Relaxed structures from a DFT study of the etch step (*O)2ZrF2 + HF(g) → (*O)ZrF3···*OH (HF adding across the Zr-O back bond; once the site has reacted with 1 HF; Zr in place of the reacting Si atom; the site also has a dative bond to *OH) on α-cristobalite SiO2(101) with 4.9 single silanols per nm²

They can include metastable forms and reference structures, such as a clean host or a free molecule. Learned potentials proposed many of the starting structures, and made any amorphous part.

A slab (F3H17O63Si31Zr), relaxed in r2SCAN+rVV10 with the first 40 atoms held:
115
Lattice="12.8567 0 0 -2.0524 12.6918 0 0 0 22.5" pbc="T T F"
H 7.08 2.814 6
H 3.353 5.987 6
H -0.375 9.16 6
H 8.755 12.333 6
H 1.73 0.184 6.474
H 10.859 3.357 6.474
H 7.132 6.53 6.474
H 3.405 9.703 6.474
O 5.86 1.102 7.332
O 2.133 4.275 7.332
O 11.262 7.448 7.332
O 7.535 10.621 7.332
Si 6.589 2.542 7.355
Si 2.862 5.715 7.355
Si -0.866 8.888 7.355
Si 8.264 12.061 7.355
Si 2.254 0.295 7.843
O 9.267 0.518 7.774
Si 11.383 3.467 7.843
O 5.539 3.691 7.774
Si 7.656 6.64 7.843
O 1.812 6.864 7.774
Si 3.929 9.813 7.843
O 10.941 10.037 7.774
O 0 2.816 7.898
O 9.129 5.989 7.898
O 5.402 9.162 7.898
O 1.675 12.335 7.898
Si 5.232 0.017 8.345
O 2.383 1.84 8.29
Si 1.505 3.19 8.345
O 11.512 5.013 8.29
Si 10.634 6.363 8.345
O 7.785 8.186 8.29
Si 6.907 9.536 8.345
O 4.058 11.358 8.29
O 7.806 2.577 8.414
O 4.078 5.75 8.414
O 0.351 8.923 8.414
O 9.481 12.096 8.414
Si 5.377 4.896 8.848
Si 9.105 1.715 8.856
O 10.406 2.669 8.864
O 6.677 5.852 8.862
Si 1.645 8.061 8.852
O 2.95 9.021 8.863
Si 10.78 11.238 8.853
O -0.769 12.19 8.862
O 5.254 0.623 9.848
O 1.564 3.866 9.804
O 10.652 7.019 9.817
O 6.931 10.158 9.838
O 8.906 1.101 10.348
O 5.192 4.319 10.344
O 1.424 7.465 10.331
O 10.58 10.685 10.352
H 5.588 11.994 11.031
O 0.156 2.182 11.19
Si 0.89 3.619 11.243
Si 4.582 0.467 11.306
O 9.103 5.494 11.268
Si 9.995 6.841 11.279
Si 6.338 9.915 11.313
O 5.436 8.586 11.361
O 1.911 11.697 11.471
O 3.535 1.663 11.573
O -0.16 4.794 11.566
O 9.059 8.105 11.618
O 5.421 11.265 11.651
Si 9.482 1.46 11.851
Si 5.704 4.536 11.866
Si 1.94 7.635 11.857
Si -1.729 10.91 11.863
O 10.941 0.796 12.036
O 9.649 3.06 11.991
O 3.416 6.997 12
O -0.259 10.27 12.005
O 7.163 3.865 12.065
O 2.082 9.193 12.245
O -1.576 12.478 12.22
Si 12.483 1.151 12.328
Si 8.703 4.328 12.321
O 5.817 6.097 12.251
O 5.793 0.662 12.426
H 6.241 1.522 12.4
O 2.044 3.663 12.38
O 11.174 6.781 12.381
Si 4.919 7.435 12.404
O 7.47 9.949 12.446
Si 1.26 10.564 12.454
Si 3.349 2.791 12.743
Si -0.385 5.892 12.742
O 4.677 3.714 12.813
O 0.91 6.861 12.831
Si 8.848 9.168 12.831
O 8.452 0.869 12.915
O 10.092 10.194 12.866
O -0.182 1.85 13.787
O 8.842 4.824 13.849
Zr 5.279 12.193 13.848
O 5.095 7.965 13.917
F 4.091 10.581 13.907
O 1.306 11.078 13.985
O -0.731 5.152 14.142
H 4.707 8.831 14.118
H 0.671 1.711 14.218
O 3.02 2.107 14.174
H 9.717 5.036 14.194
H -0.408 4.254 14.275
O 8.735 8.477 14.276
H 2.147 10.913 14.427
H 3.702 1.615 14.641
H 7.881 8.144 14.566
F 6.629 11.399 14.923
F 6.338 0.545 15.109

A slab (F3H17O63Si31Zr), relaxed in r2SCAN+rVV10 with the first 40 atoms held:
115
Lattice="12.8567 0 0 -2.0524 12.6918 0 0 0 22.5" pbc="T T F"
H 7.08 2.814 6
H 3.353 5.987 6
H -0.375 9.16 6
H 8.755 12.333 6
H 1.73 0.184 6.474
H 10.859 3.357 6.474
H 7.132 6.53 6.474
H 3.405 9.703 6.474
O 5.86 1.102 7.332
O 2.133 4.275 7.332
O 11.262 7.448 7.332
O 7.535 10.621 7.332
Si 6.589 2.542 7.355
Si 2.862 5.715 7.355
Si -0.866 8.888 7.355
Si 8.264 12.061 7.355
Si 2.254 0.295 7.843
O 9.267 0.518 7.774
Si 11.383 3.467 7.843
O 5.539 3.691 7.774
Si 7.656 6.64 7.843
O 1.812 6.864 7.774
Si 3.929 9.813 7.843
O 10.941 10.037 7.774
O 0 2.816 7.898
O 9.129 5.989 7.898
O 5.402 9.162 7.898
O 1.675 12.335 7.898
Si 5.232 0.017 8.345
O 2.383 1.84 8.29
Si 1.505 3.19 8.345
O 11.512 5.013 8.29
Si 10.634 6.363 8.345
O 7.785 8.186 8.29
Si 6.907 9.536 8.345
O 4.058 11.358 8.29
O 7.806 2.577 8.414
O 4.078 5.75 8.414
O 0.351 8.923 8.414
O 9.481 12.096 8.414
Si 9.102 1.718 8.845
Si 10.777 11.236 8.846
O 10.407 2.666 8.87
Si 5.377 4.89 8.85
O 6.676 5.853 8.86
Si 1.65 8.063 8.857
O 2.952 9.026 8.861
O -0.773 12.187 8.863
O 5.271 0.615 9.837
O 1.573 3.879 9.803
O 10.664 7.045 9.804
O 6.904 10.177 9.835
O 5.222 4.269 10.329
O 10.522 10.662 10.326
O 8.913 1.104 10.353
O 1.484 7.484 10.352
H 5.356 11.948 10.942
O 0.254 2.194 11.233
Si 4.656 0.506 11.332
Si 0.965 3.645 11.275
O 9.195 5.479 11.262
Si 10.035 6.859 11.275
Si 6.361 9.971 11.339
O 5.499 8.623 11.442
O 1.913 11.743 11.501
O 3.58 1.695 11.561
O -0.094 4.811 11.621
O 9.055 8.088 11.631
O 5.408 11.305 11.664
Si 9.612 1.468 11.768
Si 5.766 4.502 11.839
O -0.236 10.172 11.81
Si -1.693 10.854 11.801
O 11.046 0.781 11.944
Si 2.013 7.689 11.875
O 9.721 3.044 12.013
O 7.242 3.874 12.042
O 5.889 6.082 12.138
O 3.484 7.051 12.059
O -1.49 12.421 12.141
O 2.139 9.253 12.25
Si 12.594 1.099 12.302
Si 8.766 4.33 12.314
O 5.874 0.71 12.358
O 2.124 3.695 12.402
O 11.23 6.828 12.357
Si 5.018 7.409 12.426
O 7.548 10.051 12.415
Si 1.216 10.578 12.398
Si 3.429 2.8 12.747
Si -0.326 5.958 12.75
O 4.735 3.752 12.83
O 0.973 6.914 12.842
Si 8.875 9.188 12.815
O 10.162 10.162 12.86
O 8.668 0.809 12.969
Zr 4.778 12.331 13.718
O -0.144 1.687 13.81
O 8.933 4.806 13.846
H 8.984 1.041 13.859
O 1.002 11.028 13.926
O 5.308 7.792 13.966
F 4.83 10.411 14.066
H 0.715 1.592 14.241
O 3.107 2.088 14.17
H 9.815 5.027 14.17
O -0.723 5.283 14.174
H 5.055 8.688 14.237
O 8.702 8.531 14.273
H 1.717 11.477 14.4
H 3.755 1.473 14.537
H -0.19 4.556 14.506
H 7.887 8.054 14.461
F 3.1 12.48 14.75
F 7.788 0.406 15.22

A slab (F3H17O63Si31Zr), relaxed in r2SCAN+rVV10 with the first 40 atoms held:
115
Lattice="12.8567 0 0 -2.0524 12.6918 0 0 0 22.5" pbc="T T F"
H 7.08 2.814 6
H 3.353 5.987 6
H -0.375 9.16 6
H 8.755 12.333 6
H 1.73 0.184 6.474
H 10.859 3.357 6.474
H 7.132 6.53 6.474
H 3.405 9.703 6.474
O 5.86 1.102 7.332
O 2.133 4.275 7.332
O 11.262 7.448 7.332
O 7.535 10.621 7.332
Si 6.589 2.542 7.355
Si 2.862 5.715 7.355
Si -0.866 8.888 7.355
Si 8.264 12.061 7.355
Si 2.254 0.295 7.843
O 9.267 0.518 7.774
Si 11.383 3.467 7.843
O 5.539 3.691 7.774
Si 7.656 6.64 7.843
O 1.812 6.864 7.774
Si 3.929 9.813 7.843
O 10.941 10.037 7.774
O 0 2.816 7.898
O 9.129 5.989 7.898
O 5.402 9.162 7.898
O 1.675 12.335 7.898
Si 5.232 0.017 8.345
O 2.383 1.84 8.29
Si 1.505 3.19 8.345
O 11.512 5.013 8.29
Si 10.634 6.363 8.345
O 7.785 8.186 8.29
Si 6.907 9.536 8.345
O 4.058 11.358 8.29
O 7.806 2.577 8.414
O 4.078 5.75 8.414
O 0.351 8.923 8.414
O 9.481 12.096 8.414
Si 9.1 1.719 8.843
Si 5.377 4.892 8.848
O 10.407 2.665 8.872
O 6.677 5.852 8.86
Si 1.651 8.063 8.856
O 2.951 9.028 8.86
Si 10.776 11.235 8.851
O -0.774 12.187 8.864
O 5.277 0.609 9.84
O 1.55 3.869 9.808
O 10.698 7.04 9.802
O 6.907 10.185 9.83
O 5.216 4.28 10.33
O 10.521 10.664 10.335
O 8.883 1.122 10.353
O 1.506 7.479 10.351
H 5.313 11.923 10.945
O 9.211 5.465 11.236
Si 4.665 0.509 11.339
O 0.316 2.183 11.318
Si 0.985 3.654 11.304
Si 10.07 6.837 11.267
Si 6.368 9.969 11.332
O 5.521 8.611 11.427
O 1.904 11.756 11.512
O 3.609 1.711 11.57
O 9.074 8.063 11.596
O -0.085 4.809 11.655
O 5.409 11.292 11.673
O 11.053 0.757 11.832
Si 9.616 1.448 11.757
Si 5.782 4.5 11.832
O -0.232 10.163 11.806
Si -1.695 10.834 11.815
Si 2.033 7.695 11.873
O 7.263 3.867 12.001
O 9.725 3.019 12.065
O 3.506 7.059 12.075
O 5.919 6.077 12.152
O 2.163 9.266 12.228
O -1.512 12.394 12.19
Si 12.567 1.075 12.322
Si 8.785 4.321 12.289
O 5.892 0.694 12.36
O 2.18 3.74 12.387
O 11.237 6.798 12.372
Si 5.044 7.407 12.424
O 7.563 10.041 12.401
Si 1.219 10.575 12.396
Si 3.455 2.817 12.755
O 4.778 3.75 12.844
Si -0.292 5.959 12.793
O 0.99 6.939 12.841
Si 8.871 9.148 12.785
O 10.172 10.099 12.868
O 8.711 0.765 12.975
Zr 4.798 12.331 13.73
O 12.492 1.614 13.844
O 9.079 4.791 13.816
H 9.022 1.033 13.857
O 0.999 10.997 13.929
O 5.364 7.812 13.957
H 8.79 5.661 14.108
F 4.949 10.418 14.111
O 3.122 2.112 14.175
O 8.602 8.396 14.195
H 5.081 8.701 14.226
H 0.455 1.78 14.32
O -0.473 5.328 14.265
H 7.673 8.281 14.431
H 1.712 11.442 14.41
H 3.744 1.472 14.539
H 11.54 4.907 14.458
F 3.113 12.417 14.747
F 7.762 0.477 15.22

A slab (F3H17O63Si31Zr), relaxed in r2SCAN+rVV10 with the first 40 atoms held:
115
Lattice="12.8567 0 0 -2.0524 12.6918 0 0 0 22.5" pbc="T T F"
H 7.08 2.814 6
H 3.353 5.987 6
H -0.375 9.16 6
H 8.755 12.333 6
H 1.73 0.184 6.474
H 10.859 3.357 6.474
H 7.132 6.53 6.474
H 3.405 9.703 6.474
O 5.86 1.102 7.332
O 2.133 4.275 7.332
O 11.262 7.448 7.332
O 7.535 10.621 7.332
Si 6.589 2.542 7.355
Si 2.862 5.715 7.355
Si -0.866 8.888 7.355
Si 8.264 12.061 7.355
Si 2.254 0.294 7.843
O 9.266 0.518 7.774
Si 11.383 3.467 7.843
O 5.539 3.691 7.774
Si 7.656 6.64 7.843
O 1.812 6.864 7.774
Si 3.929 9.813 7.843
O 10.942 10.037 7.774
O 0 2.816 7.898
O 9.129 5.989 7.898
O 5.402 9.162 7.898
O 1.675 12.335 7.898
Si 5.232 0.017 8.345
O 2.383 1.84 8.29
Si 1.505 3.19 8.345
O 11.512 5.013 8.29
Si 10.634 6.363 8.345
O 7.785 8.186 8.29
Si 6.907 9.536 8.345
O 4.058 11.358 8.29
O 7.806 2.577 8.414
O 4.078 5.75 8.414
O 0.351 8.923 8.414
O 9.48 12.096 8.414
Si 5.377 4.896 8.849
Si 9.105 1.715 8.856
O 10.407 2.668 8.864
O 6.677 5.853 8.862
Si 1.645 8.061 8.852
O 2.95 9.021 8.863
Si 10.78 11.238 8.853
O -0.769 12.19 8.863
O 5.254 0.625 9.847
O 1.564 3.865 9.806
O 10.653 7.021 9.815
O 6.933 10.158 9.838
O 8.899 1.1 10.347
O 5.196 4.319 10.344
O 1.425 7.465 10.332
O 10.58 10.688 10.354
H 5.591 11.995 11.032
O 0.155 2.182 11.192
Si 0.892 3.618 11.246
Si 4.584 0.47 11.307
O 9.107 5.493 11.267
Si 9.997 6.842 11.278
Si 6.342 9.916 11.315
O 5.439 8.588 11.362
O 1.917 11.699 11.478
O 3.537 1.665 11.574
O -0.157 4.793 11.57
O 9.058 8.104 11.614
O 5.427 11.267 11.653
Si 9.481 1.458 11.847
Si 5.707 4.538 11.867
Si 1.942 7.636 11.857
Si -1.727 10.912 11.864
O 10.939 0.79 12.02
O 9.651 3.057 11.986
O 3.418 6.999 12
O -0.256 10.274 12.003
O 7.167 3.868 12.069
O 2.083 9.194 12.245
O -1.578 12.478 12.227
Si 12.478 1.149 12.325
Si 8.709 4.327 12.321
O 5.821 6.1 12.25
O 5.8 0.669 12.42
H 6.249 1.529 12.39
O 2.044 3.659 12.386
O 11.177 6.786 12.377
Si 4.921 7.437 12.404
O 7.474 9.947 12.449
Si 1.262 10.565 12.456
Si 3.353 2.791 12.746
Si -0.384 5.895 12.742
O 4.679 3.718 12.812
O 0.912 6.862 12.833
Si 8.852 9.164 12.829
O 8.456 0.87 12.918
O 10.096 10.191 12.867
O -0.205 1.851 13.785
O 8.858 4.821 13.848
Zr 5.276 12.198 13.848
O 5.099 7.968 13.917
F 4.094 10.582 13.902
O 1.303 11.072 13.989
O -0.739 5.159 14.143
H 4.713 8.836 14.118
H 0.627 1.686 14.245
O 3.039 2.104 14.178
H 9.738 5.025 14.187
H -0.41 4.264 14.282
O 8.748 8.465 14.272
H 2.145 10.911 14.434
H 3.733 1.629 14.644
H 7.904 8.102 14.552
F 6.623 11.409 14.93
F 6.323 0.548 15.102
